Relaxed structures from a DFT study of C on S's site in free-standing monolayer GaS

They can include metastable forms and reference structures, such as a clean host or a free molecule. Learned potentials proposed many of the starting structures, and made any amorphous part.

A slab (CGa72S71, charge +1, net moment 1 μB), relaxed in r2SCAN+rVV10:
144
Lattice="21.4627 0 0 -10.7314 18.5873 0 0 0 21" pbc="T T F"
S -0.077 1.972 7.932
S 8.866 17.431 7.941
S 17.754 2.024 8.068
S -8.858 17.49 8.08
S 5.288 17.5 8.108
S 14.232 2.062 8.182
S 16.066 5.193 8.188
S -7.126 14.428 8.24
S 3.541 14.41 8.237
S 7.117 14.386 8.194
S 10.739 14.41 8.179
S 1.741 17.54 8.237
S 10.662 2.068 8.292
S -1.781 5.238 8.272
S 8.892 5.152 8.34
S 12.481 5.165 8.265
S 0.013 8.241 8.31
S 7.12 8.22 8.343
S 10.709 8.246 8.289
S -3.574 8.278 8.265
S 14.299 8.267 8.263
S -1.784 11.343 8.294
S 1.78 11.314 8.316
S 5.334 11.292 8.296
S 8.926 11.319 8.257
S 12.522 11.339 8.251
S -5.36 11.35 8.267
S -3.573 14.45 8.275
S -0.017 14.439 8.277
S -5.363 17.563 8.277
S -1.823 17.561 8.302
S 7.047 2.076 8.381
S 5.304 5.127 8.411
S 3.532 8.157 8.405
S 3.37 2.092 8.648
S 1.719 4.96 8.665
Ga 19.597 3.039 8.886
Ga 10.671 18.411 8.986
Ga 7.131 18.484 9.092
Ga 16.018 3.11 9.209
Ga 8.924 15.455 9.193
Ga 12.522 15.472 9.241
Ga 12.479 3.094 9.324
Ga 14.28 6.201 9.316
Ga 17.825 6.217 9.306
Ga 12.507 9.289 9.344
Ga 16.088 9.297 9.344
Ga 7.138 12.353 9.326
Ga 10.724 12.371 9.303
Ga 14.307 12.377 9.331
Ga -5.363 15.483 9.338
Ga 1.777 15.476 9.325
Ga 5.342 15.461 9.254
Ga 3.555 18.571 9.252
Ga 8.891 3.089 9.408
Ga 7.123 6.176 9.444
Ga 10.707 6.191 9.373
Ga -1.785 9.288 9.371
Ga 1.775 9.277 9.431
Ga 5.339 9.254 9.417
Ga 8.929 9.279 9.372
Ga -3.58 12.386 9.352
Ga -0.002 12.384 9.37
Ga 3.569 12.37 9.361
Ga -1.795 15.484 9.359
Ga -7.179 18.493 9.369
Ga -3.602 18.576 9.406
Ga -0.02 18.581 9.352
Ga 5.301 3.102 9.531
Ga 3.56 6.128 9.549
Ga -0.009 6.242 9.458
Ga 1.322 2.805 9.557
Ga 0.133 0.222 11.358
C 0.405 2.289 11.372
Ga -1.442 3.099 11.475
Ga 7.226 18.561 11.52
Ga 16.152 3.125 11.638
Ga 9.001 15.592 11.635
Ga 14.354 0.007 11.689
Ga 17.879 6.189 11.738
Ga 10.735 12.414 11.74
Ga -8.958 15.543 11.684
Ga 5.396 15.52 11.693
Ga 10.757 0 11.788
Ga 8.968 3.094 11.847
Ga 12.562 3.097 11.763
Ga 10.747 6.2 11.81
Ga 14.316 6.196 11.756
Ga -5.364 9.293 11.783
Ga -1.783 9.305 11.814
Ga 8.956 9.313 11.81
Ga 12.522 9.303 11.782
Ga -7.162 12.405 11.768
Ga -3.58 12.396 11.789
Ga 0.009 12.405 11.808
Ga 3.598 12.417 11.797
Ga 7.183 12.434 11.762
Ga -5.359 15.491 11.78
Ga -1.778 15.491 11.797
Ga 1.812 15.5 11.763
Ga -7.135 18.523 11.802
Ga -3.569 18.579 11.845
Ga 7.181 6.211 11.886
Ga 0.009 6.28 11.88
Ga 1.792 9.317 11.872
Ga 5.384 9.325 11.856
Ga 5.429 3.148 11.952
Ga 3.658 6.227 11.973
S 18.128 2.102 12.431
Ga 1.74 3.091 12.478
S 9.089 17.744 12.579
S -1.753 5.045 12.703
S 5.466 17.615 12.713
S -9.051 17.657 12.714
S 14.415 2.067 12.768
S 16.124 5.13 12.8
S 14.316 8.252 12.847
S 8.96 11.399 12.848
S 12.513 11.38 12.84
S -7.191 14.498 12.808
S 3.627 14.505 12.825
S 10.727 14.515 12.755
S 7.22 14.553 12.751
S 1.854 17.576 12.817
S 10.79 2.062 12.87
S 8.981 5.164 12.92
S 12.554 5.154 12.85
S -3.568 8.228 12.853
S 7.179 8.293 12.923
S 10.747 8.271 12.876
S -5.374 11.363 12.853
S -1.792 11.37 12.874
S 1.807 11.399 12.897
S 5.4 11.416 12.878
S -3.578 14.458 12.864
S 0.026 14.476 12.864
S -5.36 17.533 12.914
S -1.757 17.552 12.882
S 3.635 2.007 12.992
S 7.198 2.047 12.962
S -0.012 8.308 12.971
S 3.593 8.313 12.975
S 5.42 5.187 13.056
S 1.788 5.258 13.068

A slab (CGa72S71, charge +1, net moment 1 μB), relaxed in r2SCAN+rVV10:
144
Lattice="21.4627 0 0 -10.7314 18.5873 0 0 0 21" pbc="T T F"
S 0.035 2.086 8.159
S 3.613 2.065 8.157
S 7.17 2.065 8.212
S 10.739 2.066 8.225
S 14.31 2.063 8.23
S 1.807 5.195 8.158
S 5.38 5.172 8.195
S 8.949 5.165 8.219
S 12.519 5.163 8.228
S 16.088 5.167 8.225
S -3.578 8.267 8.22
S 0.002 8.28 8.195
S 3.585 8.274 8.212
S 7.159 8.266 8.219
S 10.733 8.262 8.227
S 14.308 8.263 8.229
S -5.366 11.359 8.227
S -1.788 11.361 8.224
S 1.792 11.367 8.218
S 5.37 11.364 8.225
S 8.942 11.358 8.228
S 12.521 11.357 8.229
S 10.73 14.446 8.224
S -7.15 14.453 8.219
S -3.575 14.455 8.223
S 0.003 14.458 8.222
S 3.58 14.459 8.229
S 7.153 14.459 8.229
S -5.348 17.546 8.194
S 5.356 17.548 8.208
S -1.779 17.553 8.218
S 1.792 17.556 8.229
S 17.882 2.059 8.289
S -1.783 5.169 8.315
S -8.934 17.556 8.314
S 8.935 17.553 8.289
Ga -0.003 0.049 9.23
Ga -1.747 3.071 9.232
Ga 1.859 3.139 9.232
Ga 3.646 0.031 9.278
Ga 7.167 0 9.285
Ga 10.733 0.002 9.3
Ga 5.385 3.11 9.269
Ga 8.95 3.102 9.296
Ga 12.515 3.1 9.306
Ga 16.062 3.119 9.313
Ga 0.062 6.239 9.279
Ga 3.597 6.206 9.269
Ga 7.162 6.2 9.289
Ga 10.728 6.198 9.302
Ga 14.292 6.204 9.305
Ga 17.845 6.225 9.306
Ga -5.37 9.298 9.304
Ga -1.783 9.299 9.294
Ga 1.795 9.305 9.286
Ga 5.373 9.298 9.296
Ga 8.943 9.29 9.302
Ga 12.516 9.291 9.305
Ga -7.152 12.385 9.303
Ga -3.576 12.392 9.301
Ga 0.003 12.395 9.297
Ga 3.58 12.391 9.3
Ga 7.154 12.386 9.305
Ga 10.73 12.373 9.304
Ga 8.943 15.447 9.312
Ga 12.524 15.438 9.305
Ga -5.358 15.491 9.294
Ga -1.784 15.49 9.297
Ga 1.787 15.488 9.302
Ga 5.36 15.487 9.305
Ga 3.572 18.582 9.305
Ga 7.102 18.557 9.325
Ga 3.619 0.029 11.709
Ga 7.156 0.002 11.726
Ga 10.727 0.002 11.738
Ga 1.68 3.035 11.681
Ga 5.343 3.106 11.707
Ga 8.934 3.1 11.734
Ga 12.512 3.099 11.745
Ga 16.075 3.117 11.745
Ga 0.046 6.217 11.71
Ga 3.573 6.172 11.708
Ga 7.151 6.194 11.728
Ga 10.723 6.195 11.741
Ga 14.291 6.203 11.744
Ga 17.852 6.206 11.738
Ga -5.368 9.295 11.743
Ga -1.783 9.292 11.733
Ga 1.792 9.293 11.726
Ga 5.364 9.285 11.734
Ga 8.938 9.287 11.741
Ga 12.515 9.291 11.744
Ga -7.155 12.389 11.743
Ga -3.577 12.392 11.737
Ga 0.002 12.391 11.735
Ga 3.577 12.386 11.738
Ga 7.152 12.384 11.745
Ga 10.729 12.373 11.744
Ga -5.364 15.494 11.732
Ga -1.788 15.491 11.735
Ga 1.785 15.487 11.74
Ga 5.36 15.487 11.746
Ga 8.948 15.46 11.745
Ga 12.512 15.454 11.737
Ga 3.573 18.583 11.747
Ga 7.115 18.564 11.743
Ga -0.016 0.156 11.836
Ga -1.661 3.007 11.838
C 0.013 2.073 12.074
S -1.768 5.134 12.694
S -8.958 17.587 12.691
S 3.524 2.082 12.756
S 7.129 2.069 12.79
S 10.723 2.066 12.813
S 14.312 2.063 12.82
S 17.911 2.069 12.753
S 1.777 5.108 12.757
S 5.356 5.158 12.793
S 8.934 5.162 12.81
S 12.514 5.163 12.819
S 16.09 5.167 12.823
S 3.568 8.237 12.79
S -3.57 8.256 12.815
S 0.004 8.255 12.808
S 7.149 8.254 12.81
S 10.728 8.259 12.817
S 14.308 8.262 12.819
S -5.365 11.359 12.815
S -1.788 11.354 12.808
S 1.788 11.352 12.808
S 5.363 11.351 12.813
S 8.939 11.354 12.819
S 12.521 11.357 12.818
S 10.731 14.448 12.823
S -7.155 14.465 12.814
S -3.581 14.46 12.807
S -0.003 14.455 12.813
S 3.576 14.453 12.814
S 7.154 14.46 12.82
S 5.357 17.549 12.843
S -5.369 17.561 12.808
S -1.794 17.557 12.808
S 1.785 17.555 12.814
S 8.959 17.574 12.751

A slab (CGa72S71, charge +1, net moment 3 μB), relaxed in r2SCAN+rVV10:
144
Lattice="21.4627 0 0 -10.7314 18.5873 0 0 0 21" pbc="T T F"
S 0.004 2.066 8.166
S 7.166 2.063 8.234
S 10.733 2.066 8.239
S 14.299 2.063 8.231
S 5.377 5.169 8.245
S 8.948 5.164 8.237
S 12.518 5.163 8.238
S 16.088 5.17 8.238
S -3.578 8.272 8.231
S 0.002 8.282 8.212
S 3.582 8.272 8.232
S 7.158 8.265 8.236
S 10.733 8.261 8.241
S 14.308 8.265 8.238
S -5.364 11.359 8.239
S -1.788 11.363 8.237
S 1.791 11.364 8.237
S 5.367 11.36 8.238
S 8.943 11.356 8.237
S 12.523 11.356 8.237
S -7.145 14.45 8.233
S 10.733 14.446 8.243
S -3.573 14.455 8.238
S 0.001 14.457 8.237
S 3.575 14.455 8.237
S 7.148 14.45 8.232
S -5.348 17.546 8.216
S 5.348 17.545 8.211
S -1.783 17.554 8.238
S 1.786 17.554 8.238
S 3.594 2.059 8.258
S 17.869 2.058 8.268
S -1.79 5.183 8.265
S 1.791 5.18 8.259
S -8.927 17.546 8.264
S 8.93 17.545 8.262
Ga 0.001 0.005 9.249
Ga -1.781 3.096 9.241
Ga 10.733 0.001 9.316
Ga 1.789 3.097 9.252
Ga 5.399 3.105 9.307
Ga 8.952 3.102 9.316
Ga 12.514 3.101 9.315
Ga 16.061 3.11 9.306
Ga 0.005 6.248 9.306
Ga 3.601 6.221 9.306
Ga 7.174 6.207 9.314
Ga 10.733 6.198 9.316
Ga 14.293 6.206 9.314
Ga 17.859 6.223 9.306
Ga -5.37 9.299 9.315
Ga -1.787 9.304 9.309
Ga 1.79 9.305 9.309
Ga 5.374 9.299 9.315
Ga 8.946 9.293 9.316
Ga 12.52 9.293 9.316
Ga -7.152 12.384 9.316
Ga -3.576 12.392 9.315
Ga 0.002 12.395 9.314
Ga 3.579 12.392 9.315
Ga 7.155 12.384 9.315
Ga 10.733 12.371 9.314
Ga -5.356 15.485 9.311
Ga -1.784 15.488 9.315
Ga 1.787 15.488 9.314
Ga 5.358 15.485 9.309
Ga 8.935 15.456 9.306
Ga 12.531 15.457 9.307
Ga -7.109 18.565 9.31
Ga -3.567 18.583 9.311
Ga 3.57 18.583 9.309
Ga 7.11 18.558 9.307
Ga 5.379 3.105 11.746
Ga 16.082 3.11 11.745
Ga 0.005 6.225 11.733
Ga 3.591 6.203 11.744
Ga 17.869 6.204 11.744
Ga -1.786 9.297 11.75
Ga 1.789 9.298 11.749
Ga 5.363 15.49 11.75
Ga 8.946 15.473 11.745
Ga 12.521 15.474 11.746
Ga -7.128 18.576 11.737
Ga 7.13 18.57 11.734
Ga 10.732 0.001 11.753
Ga 0.002 0.137 11.792
Ga -1.665 3.028 11.789
Ga 1.676 3.03 11.791
Ga 8.947 3.101 11.755
Ga 12.519 3.1 11.755
Ga 7.172 6.205 11.751
Ga 10.733 6.197 11.756
Ga 14.295 6.205 11.751
Ga -5.367 9.295 11.755
Ga 5.371 9.296 11.754
Ga 8.946 9.293 11.756
Ga 12.52 9.293 11.756
Ga -7.154 12.388 11.755
Ga -3.577 12.392 11.753
Ga 0.001 12.394 11.752
Ga 3.579 12.391 11.752
Ga 7.157 12.389 11.754
Ga 10.733 12.373 11.751
Ga -5.361 15.489 11.751
Ga -1.786 15.489 11.753
Ga 1.788 15.489 11.752
Ga -3.573 18.585 11.751
Ga 3.576 18.585 11.75
C 0.004 2.066 12.062
S 17.92 2.07 12.74
S -1.776 5.133 12.741
S -8.962 17.58 12.75
S 8.965 17.581 12.748
S 3.547 2.071 12.757
S 7.15 2.064 12.824
S 10.733 2.066 12.829
S 14.316 2.064 12.825
S 1.778 5.133 12.751
S 5.37 5.165 12.808
S 8.945 5.163 12.832
S 12.521 5.163 12.831
S 16.095 5.166 12.815
S -3.571 8.257 12.825
S 0.001 8.263 12.832
S 3.575 8.258 12.823
S 7.156 8.263 12.831
S 10.733 8.261 12.831
S 14.31 8.262 12.831
S -5.364 11.359 12.829
S -1.787 11.357 12.825
S 1.79 11.358 12.825
S 5.367 11.36 12.828
S 8.943 11.359 12.831
S 12.522 11.358 12.832
S -7.154 14.463 12.825
S -3.577 14.457 12.826
S 0.002 14.457 12.828
S 3.58 14.458 12.824
S 7.157 14.464 12.824
S 10.733 14.454 12.811
S -5.363 17.554 12.833
S -1.788 17.556 12.826
S 1.791 17.556 12.825
S 5.365 17.554 12.834

A slab (CGa72S71, charge +2), relaxed in HSE06:
144
Lattice="21.5908 0 0 -10.7954 18.6982 0 0 0 21" pbc="T T F"
S 0.055 1.935 7.745
S 17.743 1.968 7.87
S 8.948 17.51 7.894
S -8.887 17.559 8.062
S 5.298 17.57 8.073
S 14.314 2.087 8.185
Ga 19.708 2.864 8.181
S 7.16 14.456 8.192
S 10.815 14.471 8.177
S 1.742 17.632 8.244
S 10.724 2.083 8.315
S 12.569 5.209 8.313
S 16.212 5.267 8.273
S 10.782 8.298 8.336
S 5.36 11.349 8.335
S 8.983 11.378 8.288
S 12.61 11.393 8.294
S -7.147 14.483 8.265
S -3.585 14.503 8.326
S -0.024 14.491 8.326
S 3.547 14.466 8.258
S -5.385 17.656 8.283
S -1.834 17.653 8.329
S 7.083 2.09 8.404
S 8.948 5.189 8.376
S -3.546 8.222 8.435
S 7.159 8.272 8.386
S 14.406 8.313 8.354
S -1.793 11.343 8.418
S 1.769 11.337 8.395
S -5.365 11.372 8.351
S 5.329 5.168 8.454
S -0.035 8.184 8.492
S 3.539 8.204 8.491
S 3.362 2.114 8.675
S 1.7 5.035 8.713
Ga 10.769 18.468 8.946
Ga 7.17 18.529 9.009
Ga 16.094 3.148 9.208
Ga 5.366 15.528 9.243
Ga 8.986 15.516 9.169
Ga 12.611 15.53 9.236
Ga 3.569 18.673 9.23
Ga 12.544 3.114 9.343
Ga 7.182 12.421 9.342
Ga 10.794 12.433 9.323
Ga 1.783 15.558 9.341
Ga 8.941 3.11 9.429
S -1.823 4.729 9.419
Ga 10.768 6.235 9.409
Ga 14.35 6.243 9.392
Ga 8.984 9.334 9.406
Ga 12.58 9.347 9.399
Ga 16.202 9.328 9.448
Ga -3.594 12.445 9.429
Ga -0.005 12.441 9.445
Ga 3.585 12.426 9.398
Ga 14.404 12.432 9.374
Ga -5.386 15.567 9.357
Ga -1.804 15.566 9.393
Ga -7.214 18.593 9.355
Ga -3.624 18.683 9.416
Ga -0.022 18.688 9.362
Ga 1.3 2.872 9.518
Ga 7.174 6.22 9.479
Ga 1.777 9.312 9.532
Ga 5.379 9.314 9.467
Ga 5.333 3.123 9.55
Ga 3.607 6.168 9.616
Ga 17.779 6.272 9.635
Ga -1.8 9.31 9.551
Ga 0.144 6.299 9.784
Ga 0.111 0.324 11.326
C 0.348 2.423 11.307
Ga 18.089 0.022 11.449
Ga -1.403 3.376 11.574
Ga 9.06 15.701 11.634
Ga 14.447 0.019 11.688
Ga 16.25 3.184 11.66
Ga 5.446 15.637 11.704
Ga -9.024 15.658 11.7
Ga 10.826 0.006 11.822
Ga 12.633 3.121 11.807
Ga -7.217 12.5 11.835
Ga 7.232 12.522 11.803
Ga 10.797 12.503 11.786
Ga -5.395 15.599 11.825
Ga 1.832 15.608 11.803
Ga -7.179 18.635 11.807
Ga 9.019 3.116 11.893
Ga 10.804 6.245 11.872
Ga 14.391 6.238 11.866
Ga 7.23 6.256 11.946
Ga -5.402 9.374 11.921
Ga 5.43 9.392 11.929
Ga 9.01 9.379 11.87
Ga 12.585 9.373 11.862
Ga -3.605 12.492 11.889
Ga 0.019 12.501 11.905
Ga 3.636 12.514 11.858
Ga -1.786 15.595 11.855
Ga -3.592 18.695 11.881
Ga 5.46 3.172 11.995
Ga -1.795 9.384 12.019
Ga 1.816 9.402 12.003
Ga 3.681 6.26 12.075
Ga 17.947 6.291 12.075
Ga 0.066 6.377 12.221
S 18.309 2.209 12.284
Ga 1.732 3.127 12.471
S 9.148 17.906 12.513
S -9.142 17.819 12.671
S 5.544 17.775 12.67
S 14.522 2.085 12.767
S -7.253 14.62 12.838
S 10.784 14.634 12.77
S 7.276 14.671 12.758
S 1.886 17.701 12.832
S 10.856 2.077 12.901
S 12.611 5.179 12.909
S 10.804 8.326 12.935
S 14.384 8.31 12.935
S -5.424 11.468 12.942
S 5.446 11.503 12.928
S 9.014 11.485 12.888
S 12.577 11.47 12.896
S -3.606 14.577 12.923
S 0.039 14.595 12.92
S 3.674 14.628 12.85
S -5.408 17.658 12.939
S -1.766 17.674 12.915
S 3.616 2.028 12.979
S 7.232 2.061 12.994
S 16.168 5.124 12.952
S -1.751 5.169 12.993
S 9.032 5.193 12.968
S 7.229 8.347 12.981
S -1.799 11.488 12.992
S 1.843 11.506 12.982
S 5.466 5.212 13.109
S -3.614 8.358 13.088
S 3.632 8.364 13.056
S 0.02 8.443 13.188
S 1.851 5.248 13.255

A slab (CGa72S71), relaxed in HSE06:
144
Lattice="21.5908 0 0 -10.7954 18.6982 0 0 0 21" pbc="T T F"
S 0 2.078 8.171
S 3.603 2.075 8.224
S 7.197 2.078 8.232
S 10.795 2.079 8.235
S 14.394 2.078 8.232
S 17.988 2.075 8.225
S -1.799 5.199 8.225
S 1.799 5.199 8.224
S 5.4 5.195 8.224
S 8.997 5.194 8.236
S 12.594 5.194 8.236
S 16.191 5.195 8.223
S -3.599 8.31 8.233
S 0 8.316 8.218
S 3.599 8.31 8.233
S 7.197 8.311 8.237
S 10.795 8.31 8.237
S 14.394 8.311 8.236
S -5.398 11.426 8.235
S -1.8 11.427 8.232
S 1.8 11.427 8.232
S 5.399 11.426 8.235
S 8.996 11.426 8.236
S 12.595 11.426 8.236
S -7.198 14.543 8.232
S -3.598 14.542 8.231
S 0 14.543 8.232
S 3.598 14.542 8.232
S 7.198 14.543 8.232
S 10.795 14.541 8.223
S -8.992 17.657 8.226
S -5.393 17.657 8.217
S -1.798 17.66 8.231
S 1.798 17.66 8.231
S 5.393 17.656 8.217
S 8.992 17.657 8.225
Ga 0 0.017 9.267
Ga 7.196 -0.002 9.294
Ga 10.795 0 9.298
Ga 14.395 -0.001 9.294
Ga -1.786 3.109 9.267
Ga 1.787 3.109 9.266
Ga 5.396 3.12 9.293
Ga 8.995 3.116 9.3
Ga 12.596 3.116 9.3
Ga 16.194 3.121 9.293
Ga 0 6.244 9.287
Ga 3.601 6.23 9.293
Ga 7.195 6.232 9.299
Ga 10.795 6.233 9.302
Ga 14.396 6.232 9.298
Ga 17.989 6.23 9.293
Ga -5.396 9.349 9.301
Ga -1.797 9.349 9.294
Ga 1.797 9.349 9.295
Ga 5.397 9.349 9.301
Ga 8.996 9.349 9.302
Ga 12.595 9.349 9.302
Ga -7.197 12.467 9.3
Ga -3.598 12.466 9.298
Ga 0 12.466 9.297
Ga 3.599 12.466 9.299
Ga 7.197 12.467 9.301
Ga 10.796 12.468 9.299
Ga -5.397 15.584 9.294
Ga -1.799 15.582 9.297
Ga 1.799 15.582 9.297
Ga 5.397 15.584 9.294
Ga 9.001 15.581 9.293
Ga 12.591 15.581 9.293
Ga -7.187 18.694 9.286
Ga 7.188 18.693 9.287
Ga 3.597 0.002 11.744
Ga 17.994 0.001 11.744
Ga 0 6.23 11.745
Ga 7.191 0 11.756
Ga 10.795 0.001 11.759
Ga 14.4 0.001 11.756
Ga 0 0.149 11.785
Ga -1.67 3.042 11.784
Ga 1.671 3.042 11.783
Ga 5.373 3.119 11.751
Ga 8.989 3.115 11.762
Ga 12.602 3.115 11.762
Ga 16.218 3.12 11.751
Ga 3.589 6.21 11.752
Ga 7.191 6.229 11.761
Ga 10.795 6.232 11.764
Ga 14.4 6.229 11.761
Ga 18.002 6.21 11.752
Ga -5.393 9.344 11.762
Ga -1.796 9.343 11.757
Ga 1.796 9.343 11.757
Ga 5.393 9.344 11.763
Ga 8.995 9.35 11.764
Ga 12.596 9.35 11.764
Ga -7.199 12.472 11.762
Ga -3.599 12.465 11.76
Ga 0 12.464 11.759
Ga 3.599 12.465 11.76
Ga 7.199 12.472 11.762
Ga 10.795 12.472 11.761
Ga -5.401 15.587 11.756
Ga -1.801 15.583 11.759
Ga 1.801 15.583 11.759
Ga 5.401 15.587 11.756
Ga 9.012 15.601 11.751
Ga 12.58 15.601 11.751
C 0 2.077 12.151
S 3.555 2.081 12.788
S 7.179 2.079 12.817
S 10.795 2.078 12.824
S 14.412 2.079 12.817
S 18.036 2.081 12.787
S -1.781 5.155 12.788
S 1.781 5.154 12.788
S 5.39 5.189 12.826
S 8.993 5.193 12.826
S 12.598 5.193 12.826
S 16.201 5.189 12.826
S -3.59 8.294 12.818
S 0 8.301 12.824
S 3.59 8.294 12.818
S 7.195 8.308 12.827
S 10.796 8.31 12.829
S 14.397 8.308 12.827
S -5.398 11.427 12.825
S -1.799 11.423 12.822
S 1.799 11.423 12.823
S 5.398 11.427 12.825
S 8.997 11.43 12.827
S 12.594 11.43 12.826
S -3.602 14.545 12.822
S 0 14.543 12.823
S 3.602 14.545 12.822
S -7.207 14.558 12.818
S 7.207 14.558 12.818
S 10.796 14.552 12.827
S -9.02 17.695 12.787
S -5.405 17.664 12.823
S -1.803 17.662 12.822
S 1.803 17.662 12.822
S 5.405 17.664 12.823
S 9.021 17.695 12.787

A slab (CGa72S71, charge -1, net moment 1 μB), relaxed in r2SCAN+rVV10:
144
Lattice="21.4627 0 0 -10.7314 18.5873 0 0 0 21" pbc="T T F"
S 0.001 2.066 8.215
S 3.579 2.062 8.193
S 7.154 2.066 8.221
S 10.732 2.066 8.221
S 14.31 2.067 8.221
S 17.886 2.061 8.198
S -1.785 5.165 8.197
S 1.786 5.166 8.196
S 5.362 5.161 8.22
S 8.942 5.163 8.221
S 12.521 5.163 8.222
S 16.102 5.161 8.221
S -3.577 8.26 8.22
S 0.001 8.263 8.216
S 3.578 8.261 8.22
S 7.154 8.26 8.222
S 10.732 8.261 8.223
S 14.31 8.26 8.222
S -5.366 11.358 8.221
S -1.788 11.36 8.218
S 1.789 11.36 8.218
S 5.367 11.359 8.221
S 8.944 11.36 8.222
S 12.52 11.36 8.222
S -7.154 14.457 8.22
S -3.576 14.456 8.218
S 0.001 14.457 8.219
S 3.577 14.456 8.218
S 7.156 14.457 8.221
S 10.732 14.463 8.221
S -8.939 17.557 8.199
S -5.364 17.554 8.218
S -1.787 17.555 8.218
S 1.788 17.555 8.218
S 5.365 17.554 8.217
S 8.94 17.556 8.195
Ga -0.001 0.002 9.332
Ga 3.564 0.011 9.288
Ga 7.149 0 9.291
Ga 10.732 0 9.292
Ga 14.314 0 9.291
Ga 17.9 0.007 9.288
Ga -1.786 3.097 9.333
Ga 1.791 3.098 9.329
Ga 5.342 3.086 9.29
Ga 8.938 3.096 9.295
Ga 12.525 3.095 9.295
Ga 16.121 3.086 9.291
Ga -3.554 6.182 9.291
Ga 0 6.18 9.287
Ga 3.556 6.182 9.289
Ga 7.145 6.19 9.294
Ga 10.732 6.193 9.295
Ga 14.319 6.19 9.294
Ga -5.36 9.291 9.295
Ga -1.785 9.289 9.291
Ga 1.786 9.289 9.291
Ga 5.361 9.291 9.295
Ga 8.941 9.295 9.295
Ga 12.522 9.295 9.295
Ga -7.154 12.397 9.295
Ga -3.576 12.392 9.292
Ga 0.001 12.39 9.292
Ga 3.577 12.392 9.292
Ga 7.155 12.397 9.295
Ga 10.731 12.404 9.294
Ga -8.943 15.515 9.291
Ga -5.368 15.494 9.291
Ga -1.789 15.49 9.292
Ga 1.791 15.491 9.291
Ga 5.369 15.495 9.291
Ga 8.944 15.517 9.291
Ga 3.556 0.015 11.732
Ga 7.147 0.001 11.728
Ga 10.732 0 11.729
Ga 14.317 0.002 11.728
Ga 17.908 0.011 11.732
Ga 5.32 3.084 11.728
Ga 8.933 3.094 11.731
Ga 12.53 3.094 11.731
Ga 16.143 3.084 11.729
Ga -3.542 6.164 11.729
Ga 0 6.171 11.731
Ga 3.543 6.163 11.727
Ga 7.142 6.188 11.73
Ga 10.732 6.193 11.732
Ga 14.322 6.188 11.73
Ga -5.357 9.288 11.731
Ga -1.785 9.286 11.728
Ga 1.786 9.286 11.728
Ga 5.358 9.288 11.731
Ga 8.94 9.296 11.732
Ga 12.523 9.296 11.732
Ga -7.155 12.402 11.731
Ga -3.577 12.392 11.729
Ga 0 12.389 11.729
Ga 3.577 12.392 11.729
Ga 7.156 12.402 11.731
Ga 10.732 12.407 11.73
Ga -8.953 15.534 11.728
Ga -5.371 15.496 11.728
Ga -1.79 15.491 11.729
Ga 1.791 15.491 11.729
Ga 5.371 15.496 11.728
Ga 8.954 15.537 11.729
Ga -0.001 0.183 11.787
Ga -1.629 3.006 11.787
Ga 1.631 3.005 11.783
C 0 2.065 12.283
S 3.55 2.064 12.806
S 7.142 2.066 12.796
S 10.731 2.065 12.801
S 14.321 2.067 12.796
S 17.913 2.063 12.805
S -1.773 5.141 12.804
S 1.774 5.14 12.802
S 5.356 5.157 12.796
S 8.94 5.163 12.803
S 12.524 5.163 12.803
S 16.108 5.158 12.797
S -3.572 8.251 12.797
S 0 8.259 12.797
S 3.573 8.25 12.796
S 7.152 8.259 12.802
S 10.732 8.261 12.803
S 14.311 8.259 12.803
S -5.366 11.359 12.801
S -1.789 11.359 12.801
S 1.789 11.358 12.801
S 5.366 11.359 12.801
S 8.944 11.363 12.803
S 12.519 11.363 12.802
S -7.161 14.466 12.797
S -3.578 14.458 12.801
S 0.001 14.457 12.801
S 3.579 14.457 12.801
S 7.162 14.467 12.796
S 10.732 14.469 12.797
S -8.954 17.579 12.803
S -5.368 17.556 12.797
S -1.789 17.555 12.802
S 1.79 17.556 12.801
S 5.368 17.556 12.797
S 8.955 17.579 12.807
